Relaxed structures from a DFT study of these cases:
- solid Si2Br6; molecular crystal, 1 formula unit per primitive cell
- gaseous Si2Br6; 1 formula unit per primitive cell

They can include metastable forms, forms that only their symmetry keeps from distorting, and reference structures, such as a clean host or a free molecule. Many lattices were held, and may come from another functional.

The crystal (Si2Br6), relaxed in rev-vdW-DF2 with the lattice free:
{"group": "C2/m", "cell": {"a": 6.604, "b": 11.425, "c": 7.469, "beta": 107.99}, "sites": [["Br", "4i", 0.2457, 0.5, 0.2515], ["Br", "8j", 0.2405, 0.34, 0.7696], ["Si", "4i", 0.0491, 0.5, 0.6643]]}

A free molecule (6 Br and 2 Si atoms), relaxed in rev-vdW-DF2:
8
pbc="F F F"
Br -0.574 1.995 -1.918
Br 1.742 2.041 0.886
Br -1.818 1.583 1.475
Br 0.574 -1.995 1.918
Br 1.818 -1.583 -1.475
Br -1.742 -2.041 -0.886
Si -0.134 1.161 0.092
Si 0.134 -1.161 -0.092
